Relaxed point defects in CaSnB2O6 (R-3)

Each is one defect in a periodic cell, named by the atoms that it adds and removes. Nearby atoms may have rearranged, and its site needn't be the most stable one. Unless it was free, the lattice is the bulk crystal's, which may come from another functional.

One O vacancy (B16Ca8O47Sn8, charge +2), loosely relaxed in r2SCAN:
79
Lattice="-4.8677 -8.4311 0 -9.7354 0 0 -4.8677 -2.8104 -10.7364" pbc="T T T"
O -7.956 -8.698 -9.459
B -16.971 -9.866 -9.363
O -15.609 -9.849 -9.284
O -15.171 -6.965 -9.273
O -8.382 -5.49 -9.261
O -10.554 -4.476 -9.277
O -7.789 -2.667 -9.28
O -12.788 -2.633 -9.313
B -12.119 -9.835 -9.19
O -10.74 -9.692 -9.233
O -12.904 -8.709 -9.172
O -10.354 -6.853 -9.209
B -9.751 -5.598 -9.209
O -5.573 -4.573 -9.212
B -14.65 -5.741 -9.063
O -13.235 -5.717 -8.702
Sn -9.505 -8.423 -8.257
Sn -14.636 -8.546 -8.049
Sn -7.29 -4.227 -8.034
Sn -12.057 -3.969 -7.997
B -12.775 -6.362 -7.446
O -16.315 -8.226 -6.903
O -8.695 -7.121 -6.91
B -7.3 -7.051 -6.909
O -6.676 -5.827 -6.875
O -11.722 -5.718 -6.916
B -4.899 -2.722 -6.869
O -13.9 -10.003 -6.827
O -9.282 -9.843 -6.825
O -13.541 -7.278 -6.84
O -8.937 -3.969 -6.829
O -13.745 -3.772 -6.812
O -6.253 -2.925 -6.822
B -9.642 -2.797 -6.809
O -11.023 -2.83 -6.733
Ca -9.813 -5.643 -5.345
Ca -4.868 -5.595 -5.284
Ca -2.487 -1.401 -5.279
Ca -7.304 -1.402 -5.25
O -10.594 -7.376 -3.977
B -9.753 -8.464 -3.871
B -14.627 -8.438 -3.857
O -13.257 -8.329 -3.863
O -8.391 -8.294 -3.9
O -5.685 -7.312 -3.933
O -12.732 -5.489 -3.895
O -7.915 -5.46 -3.928
B -7.319 -4.223 -3.867
O -10.788 -4.106 -3.879
O -5.948 -4.117 -3.881
O -8.089 -3.079 -3.892
O -3.228 -3.121 -3.871
O -10.332 -1.258 -3.891
O -5.425 -1.3 -3.901
B -12.158 -4.238 -3.839
Sn -12.175 -7.052 -2.674
Sn -7.319 -7.013 -2.713
Sn -9.721 -2.807 -2.685
Sn -4.868 -2.849 -2.668
O -11.564 -8.609 -1.471
O -6.763 -8.563 -1.495
O -13.831 -6.794 -1.479
O -8.946 -6.737 -1.488
O -11.117 -5.754 -1.484
O -6.244 -5.765 -1.471
B -4.867 -5.658 -1.506
B -9.75 -5.621 -1.516
O -9.176 -4.368 -1.451
O -4.289 -4.41 -1.455
O -11.33 -2.485 -1.473
O -3.789 -1.577 -1.484
B -7.275 -1.426 -1.475
B -2.43 -1.396 -1.542
O -6.486 -2.558 -1.433
O -8.646 -1.575 -1.398
Ca -7.3 -4.276 -0.06
Ca -12.126 -4.132 -0.11
Ca -4.773 -0.042 -0.08
Ca -0.076 -0.045 -0.066

One O vacancy (B16Ca8O47Sn8), loosely relaxed in r2SCAN:
79
Lattice="-4.8677 -8.4311 0 -9.7354 0 0 -4.8677 -2.8104 -10.7364" pbc="T T T"
Ca -9.743 -11.219 -10.725
Ca -7.363 -7.074 -10.678
O -10.273 -6.824 -9.43
B -12.195 -9.86 -9.282
O -15.751 -9.659 -9.261
O -10.837 -9.72 -9.294
O -13 -8.735 -9.333
B -9.729 -5.582 -9.289
O -8.354 -5.461 -9.268
O -5.642 -4.485 -9.266
O -10.527 -4.448 -9.269
O -7.915 -2.672 -9.284
B -17.132 -9.787 -9.158
O -15.177 -6.861 -9.23
B -14.596 -5.612 -9.21
O -13.22 -5.516 -9.219
O -12.793 -2.632 -9.234
O -8.201 -8.682 -9.128
Sn -14.594 -8.454 -8.075
Sn -12.168 -4.186 -8.059
Sn -7.293 -4.203 -8.061
Sn -9.951 -8.337 -7.949
B -11.943 -7.077 -7.047
O -14.016 -10.009 -6.863
B -7.269 -7.007 -6.85
O -11.475 -5.815 -6.908
B -9.732 -2.825 -6.876
B -4.874 -2.796 -6.853
O -9.195 -9.975 -6.786
O -16.154 -8.103 -6.782
O -13.247 -7.388 -6.849
O -8.628 -7.142 -6.77
O -6.683 -5.754 -6.849
O -13.813 -3.936 -6.827
O -8.931 -3.939 -6.824
O -11.103 -2.938 -6.823
O -6.253 -2.915 -6.839
Ca -7.32 -9.808 -5.38
Ca -14.558 -5.678 -5.387
Ca -9.689 -5.596 -5.345
Ca -7.351 -1.439 -5.336
O -10.558 -7.322 -3.956
B -14.612 -8.444 -3.852
B -9.752 -8.441 -3.874
O -13.241 -8.316 -3.895
O -8.383 -8.316 -3.88
O -5.666 -7.317 -3.892
O -12.743 -5.464 -3.92
O -7.867 -5.474 -3.884
B -12.167 -4.211 -3.864
B -7.289 -4.226 -3.86
O -10.795 -4.1 -3.884
O -5.92 -4.099 -3.927
O -8.097 -3.104 -3.887
O -3.217 -3.082 -3.903
O -10.315 -1.264 -3.898
O -5.467 -1.257 -3.912
Sn -12.173 -7.02 -2.695
Sn -7.305 -7.044 -2.674
Sn -9.758 -2.814 -2.661
Sn -4.861 -2.811 -2.696
O -11.598 -8.59 -1.495
O -6.729 -8.602 -1.467
O -8.961 -6.751 -1.492
O -13.808 -6.747 -1.475
O -11.118 -5.745 -1.474
O -6.239 -5.747 -1.485
B -9.747 -5.621 -1.513
B -4.869 -5.623 -1.525
O -9.164 -4.376 -1.467
O -4.282 -4.38 -1.51
O -6.518 -2.536 -1.498
O -8.679 -1.533 -1.462
O -3.825 -1.525 -1.464
B -7.309 -1.409 -1.523
B -2.452 -1.418 -1.49
O -11.401 -2.55 -1.445
Ca -9.779 -8.393 -0.001
Ca -7.3 -4.215 -0.022

One O vacancy (B16Ca8O47Sn8, charge +1, atomic moments summing to 0.7 μB), loosely relaxed in r2SCAN:
79
Lattice="-4.8677 -8.4311 0 -9.7354 0 0 -4.8677 -2.8104 -10.7364" pbc="T T T"
O -10.807 -9.708 -9.379
O -10.31 -6.794 -9.378
B -12.162 -9.857 -9.266
B -17.096 -9.816 -9.264
O -15.717 -9.788 -9.263
O -8.115 -8.683 -9.274
O -15.188 -6.956 -9.284
B -9.736 -5.558 -9.268
O -8.36 -5.443 -9.269
O -10.528 -4.413 -9.272
O -7.859 -2.685 -9.272
O -12.831 -2.638 -9.295
O -12.975 -8.739 -9.249
O -5.546 -4.563 -9.238
B -14.64 -5.74 -9.085
O -13.218 -5.746 -8.744
Sn -14.653 -8.537 -8.06
Sn -9.775 -8.385 -8.068
Sn -7.268 -4.217 -8.044
Sn -12.057 -3.976 -8.008
B -12.741 -6.383 -7.485
O -11.682 -5.734 -6.967
O -13.502 -7.294 -6.869
B -7.269 -7.022 -6.882
O -6.616 -5.8 -6.902
B -4.831 -2.793 -6.857
O -13.912 -10 -6.836
O -9.11 -9.988 -6.818
O -16.25 -8.182 -6.836
O -8.636 -7.077 -6.824
O -8.901 -3.956 -6.801
O -13.753 -3.912 -6.82
O -6.206 -2.914 -6.847
B -9.636 -2.804 -6.804
O -11.016 -2.857 -6.721
Ca -9.808 -5.641 -5.374
Ca -7.322 -9.804 -5.299
Ca -4.865 -5.626 -5.302
Ca -7.288 -1.391 -5.307
O -10.579 -7.356 -3.962
B -9.755 -8.456 -3.869
B -14.616 -8.445 -3.853
O -13.247 -8.325 -3.88
O -8.392 -8.308 -3.886
O -5.679 -7.322 -3.921
O -12.733 -5.482 -3.906
O -7.908 -5.461 -3.932
B -7.321 -4.217 -3.879
O -10.793 -4.107 -3.873
O -5.948 -4.103 -3.912
O -8.096 -3.076 -3.893
O -3.227 -3.108 -3.886
O -10.322 -1.262 -3.875
O -5.443 -1.284 -3.904
B -12.163 -4.228 -3.846
Sn -12.175 -7.043 -2.682
Sn -7.319 -7.022 -2.716
Sn -9.736 -2.814 -2.67
Sn -4.872 -2.839 -2.682
O -11.578 -8.612 -1.486
O -6.764 -8.583 -1.497
O -13.822 -6.783 -1.484
O -8.951 -6.739 -1.496
O -11.12 -5.753 -1.469
O -6.24 -5.758 -1.516
B -4.866 -5.652 -1.534
B -9.752 -5.619 -1.512
O -9.168 -4.373 -1.455
O -4.283 -4.409 -1.503
O -6.501 -2.56 -1.457
O -11.368 -2.519 -1.453
O -3.815 -1.562 -1.475
B -7.289 -1.43 -1.491
B -2.448 -1.412 -1.521
O -8.658 -1.572 -1.407
Ca -9.697 -8.429 -0.055
Ca -7.27 -4.3 -0.056
Ca -0.067 -0.024 -0.054
Ca -2.478 -4.193 -0.024
